Relaxed surfaces of Sr7Bi3O2 (I4/mmm)

Miller indices refer to the conventional cell with roughly a = 5.1 Å, c = 29.1 Å. A slab's termination, or an adsorbate's site, needn't be the most stable one. Unless it was free, the lattice is the bulk crystal's, which may come from another functional.

A (001) slab (3 Bi, 2 O and 7 Sr atoms), relaxed in r2SCAN+rVV10 with the first 2 atoms held:
12
Lattice="5.038 0 0 0 5.038 0 0 0 26.8869" pbc="T T F"
Bi 2.519 2.519 12.723
Sr 0 0 13.313
Sr 0 0 7.522
Bi 2.519 2.519 7.834
O 0 0 10.093
Sr 2.519 0 10.25
Sr 0 2.519 10.25
Sr 2.519 2.519 16.17
Bi 0 0 16.693
O 2.519 2.519 18.714
Sr 2.519 0 19.039
Sr 0 2.519 19.039

A (101) slab (18 Bi, 12 O and 42 Sr atoms), relaxed in r2SCAN+rVV10:
72
Lattice="5.038 0 0 0 28.4693 0 0 0 30.2754" pbc="T T F"
Sr 0 0.296 7.315
Sr 2.519 2.975 7.6
O 0 2.505 8.047
Sr 0 16.677 8.093
O 2.519 17.145 8.449
Sr 0 5.851 8.837
Sr 2.519 19.496 8.909
Bi 2.519 22.855 9.412
Sr 0 25.054 9.389
Bi 0 8.987 9.556
Sr 2.519 11.258 9.609
Bi 2.519 28.036 9.953
Sr 0 2.231 10.402
Bi 0 13.778 10.377
Sr 2.519 16.186 10.61
Bi 2.519 4.574 10.971
Bi 0 18.59 11.151
Sr 0 21.927 11.598
Sr 2.519 8.014 11.727
Sr 2.519 24.912 11.978
O 0 25.098 12.005
Sr 0 10.777 12.278
Sr 0 27.565 12.332
O 2.519 10.866 12.355
Sr 2.519 13.327 12.785
O 0 1.578 12.942
Sr 2.519 1.73 12.914
Sr 0 15.933 13.215
O 2.519 15.803 13.282
Sr 0 4.685 13.556
Sr 2.519 18.78 13.666
Bi 2.519 22.183 14.213
Bi 0 7.988 14.424
Sr 0 24.528 14.503
Sr 2.519 10.31 14.845
Bi 2.519 27.133 14.948
Bi 0 12.896 15.327
Sr 0 1.25 15.431
Sr 2.519 15.501 15.772
Bi 2.519 3.572 15.851
Bi 0 17.847 16.062
Sr 0 21.249 16.61
Sr 2.519 6.875 16.72
O 0 24.226 16.993
Sr 2.519 24.096 17.06
O 2.519 9.982 17.333
Sr 0 9.83 17.361
Sr 0 26.702 17.49
O 0 0.694 17.92
Sr 2.519 12.464 17.943
Sr 2.519 0.783 17.998
O 2.519 14.932 18.271
Sr 0 15.118 18.298
Sr 0 3.546 18.549
Sr 2.519 18.103 18.677
Bi 2.519 21.439 19.124
Bi 0 6.986 19.305
Sr 0 23.844 19.665
Sr 2.519 9.329 19.874
Bi 2.519 26.251 19.898
Bi 0 11.994 20.322
Sr 0 0.302 20.666
Bi 2.519 2.573 20.719
Sr 2.519 14.976 20.886
Bi 0 17.175 20.863
Sr 2.519 5.71 21.438
Sr 0 20.534 21.367
O 0 22.885 21.826
O 2.519 9.055 22.228
Sr 2.519 23.352 22.182
Sr 0 8.585 22.676
Sr 2.519 11.264 22.961

A (110) slab (9 Bi, 6 O and 21 Sr atoms), relaxed in r2SCAN+rVV10:
36
Lattice="7.1248 0 0 -3.5624 14.01 0 0 0 26.0871" pbc="T T F"
Sr 1.889 2.494 7.826
Sr -1.673 11.516 7.826
Sr 6.869 0 9.225
O 0.206 2.479 9.513
Bi 3.46 5.051 9.513
Bi -0.103 8.959 9.513
O 3.768 11.531 9.513
Bi 3.464 0 9.595
Sr -0.051 5.593 9.658
Sr 3.512 8.417 9.658
Sr 5.318 2.644 11.053
Sr 1.756 11.366 11.053
Sr 1.775 2.569 11.321
Sr -1.787 11.441 11.321
Bi 0.006 0 13.044
Sr 3.707 0 13.044
O 3.64 2.545 13.044
Bi -0.046 4.988 13.044
Sr 3.557 5.51 13.044
Sr -0.005 8.5 13.044
Bi 3.517 9.022 13.044
O 0.077 11.465 13.044
Sr 1.775 2.569 14.766
Sr -1.787 11.441 14.766
Sr 5.318 2.644 15.034
Sr 1.756 11.366 15.034
Sr -0.051 5.593 16.429
Sr 3.512 8.417 16.429
Bi 3.464 0 16.492
O 0.206 2.479 16.574
Bi 3.46 5.051 16.574
Bi -0.103 8.959 16.574
O 3.768 11.531 16.574
Sr 6.869 0 16.862
Sr 1.889 2.494 18.261
Sr -1.673 11.516 18.261
